Relaxed surfaces of WOF4 (I4)

Miller indices refer to the conventional cell with roughly a = 6.4 Å, c = 4.0 Å. A slab's termination, or an adsorbate's site, needn't be the most stable one. Unless it was free, the lattice is the bulk crystal's, which may come from another functional.

A (110) slab (12 F, 3 O and 3 W atoms), relaxed in r2SCAN+rVV10:
18
Lattice="3.9547 0 0 1.9773 4.4669 0 0 0 26.8925" pbc="T T F"
F 4.245 0.828 7.37
F 2.267 2.852 8.134
O 4.185 4.459 8.976
W 5.905 4.465 8.98
F 4.248 1.606 9.826
F 2.275 3.618 10.588
F 2.273 0.841 11.836
F 4.251 2.857 12.605
O 0.233 0 13.446
W 1.951 0 13.446
F 2.274 1.61 14.288
F 4.251 3.626 15.057
F 4.252 0.849 16.305
F 2.27 2.861 17.067
O 2.208 0.008 17.916
W 3.928 0.002 17.913
F 4.244 1.615 18.758
F 2.268 3.639 19.523

A (120) slab (32 F, 8 O and 8 W atoms), relaxed in r2SCAN+rVV10:
48
Lattice="3.9547 0 0 0 14.1257 0 0 0 27.2466" pbc="T T F"
F 0.286 4.25 7.414
F 0.289 6.818 7.375
O 2.207 5.548 8.673
W 3.928 5.556 8.674
F 2.268 8.587 8.74
F 2.27 11.15 8.776
F 0.294 6.852 9.95
F 0.293 4.282 9.976
O 0.232 9.854 10.04
W 1.952 9.857 10.045
F 0.294 1.298 10.23
F 0.292 12.864 10.178
F 2.275 8.552 11.31
F 2.271 11.121 11.351
O 2.211 14.12 11.488
W 3.931 14.124 11.493
F 2.271 2.964 11.647
F 2.272 5.53 11.675
F 0.299 12.809 12.748
F 0.295 1.252 12.809
O 0.232 4.233 12.95
W 1.95 4.234 12.948
F 0.295 7.208 13.001
F 0.295 9.779 13.03
F 2.273 2.934 14.217
F 2.272 5.506 14.245
O 2.209 8.48 14.297
W 3.927 8.479 14.299
F 2.272 11.461 14.438
F 2.276 14.03 14.499
F 0.294 7.183 15.571
F 0.294 9.749 15.6
O 0.234 12.719 15.759
W 1.953 12.715 15.754
F 0.293 1.592 15.896
F 0.298 4.162 15.936
F 2.271 11.415 17.017
F 2.27 13.975 17.068
O 2.21 2.86 17.207
W 3.929 2.856 17.202
F 2.272 5.862 17.297
F 2.27 8.431 17.271
F 0.292 1.563 18.471
F 0.291 4.126 18.507
O 0.23 7.165 18.573
W 1.951 7.158 18.572
F 2.264 8.463 19.833
F 2.266 5.895 19.872

A (100) slab (20 F, 5 O and 5 W atoms), relaxed in r2SCAN+rVV10:
30
Lattice="3.9547 0 0 0 6.3172 0 0 0 30.8435" pbc="T T F"
F 0.287 5.72 7.346
F 0.29 1.696 8.5
O 2.209 6.286 9.063
W 3.931 6.292 9.068
F 0.294 4.558 9.628
F 2.271 2.602 10.525
F 0.297 0.528 10.8
F 2.272 4.88 11.713
O 0.232 3.146 12.26
W 1.95 3.147 12.259
F 2.272 1.413 12.802
F 0.295 5.772 13.688
F 2.271 3.692 13.992
F 0.295 1.733 14.877
O 2.21 0 15.422
W 3.928 0 15.422
F 0.295 4.584 15.967
F 2.271 2.625 16.851
F 0.295 0.545 17.155
F 2.272 4.904 18.042
O 0.232 3.171 18.584
W 1.95 3.17 18.584
F 2.272 1.437 19.13
F 0.297 5.789 20.043
F 2.271 3.715 20.319
F 0.294 1.759 21.216
O 2.209 0.031 21.78
W 3.931 0.025 21.775
F 0.29 4.621 22.343
F 0.287 0.598 23.498

A (310) slab (24 F, 6 O and 6 W atoms), relaxed in r2SCAN+rVV10:
36
Lattice="3.9547 0 0 1.9773 9.9884 0 0 0 28.3618" pbc="T T F"
F 0.287 0.098 7.345
F 2.27 8.225 9.103
O 2.209 0.053 9.153
W 3.93 0.058 9.16
F 4.244 1.869 9.201
F 4.247 6.004 9.338
F 2.274 9.985 10.977
F 4.247 4.174 11.133
O 2.21 5.988 11.148
W 3.93 5.994 11.149
F 4.249 7.811 11.176
F 2.271 2.048 11.38
F 4.252 5.968 12.968
F 2.273 0.188 13.149
W 1.951 2.005 13.197
O 4.187 2.004 13.197
F 2.272 3.821 13.235
F 2.272 8.027 13.348
F 2.272 1.961 15.013
F 2.272 6.167 15.127
W 1.951 7.983 15.164
O 4.187 7.984 15.165
F 2.273 9.8 15.212
F 4.252 4.02 15.394
F 2.271 7.94 16.982
F 4.249 2.177 17.185
O 2.21 4 17.214
W 3.93 3.994 17.212
F 4.247 5.814 17.228
F 2.274 0.004 17.385
F 4.247 3.984 19.024
F 4.244 8.119 19.16
O 2.209 9.935 19.208
W 3.93 9.931 19.202
F 2.27 1.764 19.259
F 4.242 9.89 21.017

A (130) slab (24 F, 6 O and 6 W atoms), relaxed in r2SCAN+rVV10:
36
Lattice="3.9547 0 0 1.9773 9.9884 0 0 0 27.677" pbc="T T F"
F 4.24 4.8 7.402
F 4.243 7.348 7.728
O 2.207 5.907 8.834
W 3.928 5.914 8.836
F 2.269 8.912 9.324
F 0.294 1.455 9.728
F 4.248 4.467 9.941
F 4.25 7.015 10.282
O 4.188 9.978 10.792
W 5.908 9.981 10.799
F 2.272 2.917 11.395
F 2.272 5.452 11.796
F 2.276 8.506 11.861
F 0.294 1.051 12.276
W 1.951 3.984 12.867
O 4.187 3.983 12.87
F 4.25 6.931 13.343
F 4.251 9.472 13.743
F 2.273 2.514 13.934
F 2.273 5.056 14.334
O 2.21 8.003 14.807
W 3.928 8.002 14.81
F 0.294 0.946 15.401
F 4.253 3.481 15.816
F 4.25 6.534 15.881
F 4.249 9.069 16.282
O 2.211 2.008 16.885
W 3.931 2.005 16.878
F 2.272 4.971 17.395
F 2.271 7.519 17.736
F 0.294 0.543 17.949
F 4.246 3.075 18.353
W 1.951 6.072 18.841
O 4.185 6.079 18.843
F 2.266 4.638 19.949
F 2.263 7.186 20.275
